Relaxed structures from a DFT study of these cases:
- bis(cyclopentadienyl)ruthenium adsorbed on a full inhibitor layer of butylphosphonic acid (bound by BuPO3H2 → PC4H10O3* + ½ H2; 5.6 per nm²) on bare TiN(100)
- the reaction [C4H9O3P]H* + RuCp2 → [C4H9O3P]Ru(C5H5)* + CpH (RuCp2 = bis(cyclopentadienyl)ruthenium) at a full inhibitor layer of butylphosphonic acid (bound by BuPO3H2 → PC4H10O3* + ½ H2; 5.6 per nm²) on bare TiN(100)
- the reaction RuCp2 → C10H9Ru* + H* (by C-H scission, on the surface's metal atoms; RuCp2 = bis(cyclopentadienyl)ruthenium) at a full inhibitor layer of butylphosphonic acid (bound by BuPO3H2 → PC4H10O3* + ½ H2; 5.6 per nm²) on bare TiN(100)
- the reaction RuCp2 → C10H9Ru* + H* (by C-H scission, with the H going to the surface's N; RuCp2 = bis(cyclopentadienyl)ruthenium) at a full inhibitor layer of butylphosphonic acid (bound by BuPO3H2 → PC4H10O3* + ½ H2; 5.6 per nm²) on bare TiN(100)
- bis(cyclopentadienyl)ruthenium adsorbed on a full inhibitor layer of butylphosphonic acid (bound by BuPO3H2 → PC4H10O3* + ½ H2; 5.6 per nm²), less one molecule per cell, on bare TiN(100)
- the reaction [C4H9O3P]H* + RuCp2 → [C4H9O3P]Ru(C5H5)* + CpH (RuCp2 = bis(cyclopentadienyl)ruthenium) at a full inhibitor layer of butylphosphonic acid (bound by BuPO3H2 → PC4H10O3* + ½ H2; 5.6 per nm²), less one molecule per cell, on bare TiN(100)
- the reaction RuCp2 → C10H9Ru* + H* (by C-H scission, with the H going to the surface's N; RuCp2 = bis(cyclopentadienyl)ruthenium) at a full inhibitor layer of butylphosphonic acid (bound by BuPO3H2 → PC4H10O3* + ½ H2; 5.6 per nm²), less one molecule per cell, on bare TiN(100)
- the reaction RuCp2 → C10H9Ru* + H* (by C-H scission, on the surface's metal atoms; RuCp2 = bis(cyclopentadienyl)ruthenium) at a full inhibitor layer of butylphosphonic acid (bound by BuPO3H2 → PC4H10O3* + ½ H2; 5.6 per nm²), less one molecule per cell, on bare TiN(100)

They can include metastable forms and reference structures, such as a clean host or a free molecule. Learned potentials proposed many of the starting structures, and made any amorphous part.

A slab (C41H94N80O27P9RuTi80), relaxed in r2SCAN+rVV10 with the first 80 atoms held:
332
Lattice="13.3585 0 0 0 13.3585 0 0 0 32.5" pbc="T T F"
N 0 0 6
N 6.679 0 6
Ti 4.676 0.668 6
Ti 11.355 0.668 6
N 2.672 1.336 6
N 9.351 1.336 6
Ti 0.668 2.004 6
Ti 7.347 2.004 6
N 5.343 2.672 6
N 12.023 2.672 6
Ti 3.34 3.34 6
Ti 10.019 3.34 6
N 1.336 4.008 6
N 8.015 4.008 6
Ti 6.011 4.676 6
Ti 12.691 4.676 6
N 4.008 5.343 6
N 10.687 5.343 6
Ti 2.004 6.011 6
Ti 8.683 6.011 6
N 0 6.679 6
N 6.679 6.679 6
Ti 4.676 7.347 6
Ti 11.355 7.347 6
N 2.672 8.015 6
N 9.351 8.015 6
Ti 0.668 8.683 6
Ti 7.347 8.683 6
N 5.343 9.351 6
N 12.023 9.351 6
Ti 3.34 10.019 6
Ti 10.019 10.019 6
N 1.336 10.687 6
N 8.015 10.687 6
Ti 6.011 11.355 6
Ti 12.691 11.355 6
N 4.008 12.023 6
N 10.687 12.023 6
Ti 2.004 12.691 6
Ti 8.683 12.691 6
Ti 0 0 8.112
Ti 6.679 0 8.112
N 4.676 0.668 8.112
N 11.355 0.668 8.112
Ti 2.672 1.336 8.112
Ti 9.351 1.336 8.112
N 0.668 2.004 8.112
N 7.347 2.004 8.112
Ti 5.343 2.672 8.112
Ti 12.023 2.672 8.112
N 3.34 3.34 8.112
N 10.019 3.34 8.112
Ti 1.336 4.008 8.112
Ti 8.015 4.008 8.112
N 6.011 4.676 8.112
N 12.691 4.676 8.112
Ti 4.008 5.343 8.112
Ti 10.687 5.343 8.112
N 2.004 6.011 8.112
N 8.683 6.011 8.112
Ti 0 6.679 8.112
Ti 6.679 6.679 8.112
N 4.676 7.347 8.112
N 11.355 7.347 8.112
Ti 2.672 8.015 8.112
Ti 9.351 8.015 8.112
N 0.668 8.683 8.112
N 7.347 8.683 8.112
Ti 5.343 9.351 8.112
Ti 12.023 9.351 8.112
N 3.34 10.019 8.112
N 10.019 10.019 8.112
Ti 1.336 10.687 8.112
Ti 8.015 10.687 8.112
N 6.011 11.355 8.112
N 12.691 11.355 8.112
Ti 4.008 12.023 8.112
Ti 10.687 12.023 8.112
N 2.004 12.691 8.112
N 8.683 12.691 8.112
Ti 4.679 0.672 10.237
Ti 11.353 0.662 10.224
Ti 0.668 2.007 10.227
Ti 7.353 2.011 10.232
Ti 3.342 3.335 10.222
Ti 10.015 3.347 10.232
Ti 6.002 4.658 10.22
Ti 12.682 4.674 10.223
Ti 1.994 6.013 10.228
Ti 8.693 5.984 10.223
N 6.68 6.681 10.236
Ti 4.659 7.345 10.214
Ti 11.373 7.35 10.226
N 9.351 8.016 10.234
Ti 0.675 8.685 10.222
Ti 7.336 8.715 10.229
Ti 3.353 10.024 10.24
Ti 10.026 10.039 10.219
Ti 6.018 11.349 10.232
Ti 12.692 11.36 10.23
Ti 2.009 12.686 10.223
Ti 8.676 12.685 10.237
N 0.003 0.002 10.255
N 6.68 0.001 10.262
N 2.672 1.334 10.256
N 9.351 1.336 10.26
N 5.344 2.667 10.261
N 12.019 2.67 10.254
N 1.334 4.009 10.253
N 8.012 4.006 10.262
N 4.001 5.342 10.254
N 10.689 5.347 10.252
N 0.001 6.68 10.254
N 2.67 8.018 10.252
N 5.342 9.349 10.259
N 12.026 9.355 10.253
N 1.34 10.686 10.256
N 8.019 10.69 10.27
N 4.015 12.024 10.263
N 10.687 12.028 10.256
Ti 6.678 6.679 12.214
Ti 9.346 8.019 12.209
N 4.669 0.684 12.313
N 11.362 0.653 12.281
N 0.659 2.019 12.3
N 7.354 1.997 12.303
N 3.341 3.323 12.282
N 10.006 3.362 12.307
Ti 1.321 4.012 12.348
N 5.995 4.7 12.292
N 12.692 4.664 12.286
N 1.987 6.028 12.297
N 4.684 7.32 12.281
N 11.337 7.371 12.311
Ti 2.672 8.016 12.346
N 0.673 8.67 12.282
Ti 12.029 9.36 12.347
N 3.346 10.03 12.324
N 10.029 9.999 12.29
N 6.025 11.328 12.297
N 12.689 11.372 12.305
N 2.015 12.673 12.285
N 8.678 12.705 12.313
Ti 0.001 0 12.354
Ti 6.69 -0.001 12.378
Ti 2.678 1.337 12.373
Ti 9.347 1.349 12.36
Ti 5.346 2.68 12.379
Ti 12.03 2.671 12.367
Ti 8.013 4.026 12.406
Ti 4.003 5.342 12.375
Ti 10.679 5.354 12.352
N 8.677 6.03 12.351
Ti 13.354 6.687 12.373
N 7.362 8.668 12.364
Ti 5.366 9.335 12.38
Ti 1.349 10.686 12.37
Ti 8.021 10.672 12.419
Ti 4.01 12.018 12.366
Ti 10.691 12.025 12.384
O 11.867 2.524 14.342
O 3.758 5.214 14.338
O 0.206 0.089 14.443
O 2.493 1.213 14.353
O 9.556 1.449 14.436
O 5.526 2.812 14.45
O 7.779 4.006 14.381
O 1.471 4.101 14.436
O 10.882 5.434 14.443
O 13.153 6.598 14.367
O 2.852 8.105 14.435
O 5.228 9.084 14.4
O 12.241 9.473 14.446
O 1.188 10.556 14.358
O 10.537 11.921 14.361
O 6.507 13.227 14.353
O 8.286 10.729 14.463
O 4.22 12.101 14.469
H 8.771 6.748 14.806
P 1.311 0.823 15.223
P 10.681 2.152 15.213
P 6.582 3.618 15.248
P 2.586 4.818 15.214
P 11.947 6.234 15.215
H 11.611 8.355 15.222
P 3.982 8.786 15.215
P 0.003 10.186 15.227
P 9.344 11.526 15.225
P 5.327 12.856 15.23
H 8.899 0.266 15.253
H 4.944 1.609 15.284
H 0.855 2.91 15.283
H 10.316 4.256 15.258
H 2.178 6.911 15.283
H 3.649 10.906 15.303
H 12.956 12.283 15.293
C 8.55 6.939 15.847
O 11.287 7.551 15.756
H 7.7 9.012 15.841
O 4.774 0.812 15.88
O 0.744 2.121 15.894
O 10.152 3.47 15.872
O 5.904 4.86 15.863
O 2.046 6.129 15.894
O 3.487 10.103 15.899
O 12.821 11.491 15.902
O 8.751 12.837 15.855
H 7.293 1.593 16.248
H 4.458 6.727 16.218
H 11.299 0.152 16.319
H 3.234 2.814 16.277
H 12.679 4.305 16.347
H 0.631 8.169 16.282
H 6.032 10.878 16.303
H 1.99 12.192 16.299
C 7.989 8.139 16.412
H 10.011 9.6 16.467
C 11.203 1.194 16.631
C 7.171 2.613 16.624
C 3.114 3.844 16.621
C 4.442 7.756 16.614
C 0.517 9.199 16.63
C 5.868 11.904 16.649
C 1.853 13.223 16.635
C 12.507 5.337 16.668
Ru 6.733 6.478 16.688
C 9.917 10.665 16.692
H 12.21 1.564 16.834
H 8.172 2.983 16.845
H 4.117 4.217 16.836
H 9.068 4.976 16.788
H 5.472 8.107 16.84
H 10.929 11.044 16.841
H 2.847 0.262 16.856
H 0.133 5.767 16.864
C 8.715 5.983 16.902
H 1.519 9.57 16.861
H 6.85 12.319 16.882
H 9.346 0.924 17.71
H 5.303 2.287 17.667
H 1.242 3.546 17.67
H 2.6 7.51 17.709
H 11.999 8.879 17.664
H 3.978 11.567 17.657
H 13.332 12.922 17.67
H 10.706 4.891 17.766
C 7.821 7.928 17.813
H 8.08 10.53 17.833
C 10.347 1.32 17.891
C 6.314 2.631 17.889
C 2.248 3.909 17.879
C 11.661 5.379 17.937
C 3.626 7.825 17.902
C 12.998 9.264 17.88
C 4.973 11.95 17.887
C 0.979 13.285 17.887
C 9.103 10.885 17.967
C 8.246 6.594 18.115
H 0.88 0.967 18.212
H 10.232 2.378 18.152
H 2.149 4.95 18.204
H 11.443 6.418 18.208
H 12.878 10.308 18.187
H 9.024 11.958 18.17
H 4.848 12.992 18.204
H 6.227 3.662 18.255
H 3.588 8.862 18.251
H 7.389 8.62 18.518
H 7.061 0.742 18.588
H 3.031 2.059 18.635
H 4.33 5.915 18.592
H 0.419 7.435 18.691
H 5.744 10.115 18.682
H 1.74 11.43 18.654
H 12.569 3.637 18.795
H 11.149 12.894 18.776
H 9.907 9.132 18.911
C 6.909 1.754 18.984
C 2.859 3.079 19.003
C 4.227 6.935 18.987
C 0.25 8.465 19.026
C 5.567 11.14 19.034
C 1.576 12.454 19.017
C 10.986 0.582 19.061
C 12.334 4.664 19.102
H 8.198 6.122 19.087
H 11.982 0.998 19.247
H 7.906 2.128 19.24
H 3.85 3.477 19.247
H 5.245 7.278 19.213
C 9.749 10.187 19.158
H 13.294 5.138 19.333
H 1.241 8.872 19.26
H 10.748 10.609 19.313
H 6.55 11.548 19.291
H 2.567 12.846 19.266
H 5.063 1.272 20.018
H 1.022 2.593 20.053
H 10.502 4.14 20.131
H 2.388 6.528 20.06
H 11.764 8.036 20.082
H 3.716 10.65 20.057
H 13.085 11.99 20.054
H 9.165 0.219 20.182
C 6.05 1.688 20.238
C 10.16 0.644 20.337
C 2.002 3.031 20.259
C 11.454 4.635 20.343
C 3.393 6.906 20.26
C 12.751 8.459 20.283
C 4.687 11.1 20.275
C 0.71 12.419 20.267
H 7.97 9.815 20.355
C 8.947 10.296 20.447
H 0.549 0.066 20.664
H 10.026 1.677 20.669
H 5.896 2.683 20.664
H 1.834 4.034 20.661
H 11.229 5.647 20.69
H 3.289 7.909 20.683
H 12.603 9.473 20.663
H 8.77 11.34 20.718
H 4.503 12.107 20.659
H 6.512 1.065 21.008
H 2.477 2.434 21.041
H 3.847 6.267 21.02
H 10.638 0.092 21.149
H 13.214 7.868 21.077
H 5.155 10.521 21.075
H 1.173 11.82 21.055
H 11.932 4.098 21.165
H 9.471 9.822 21.28
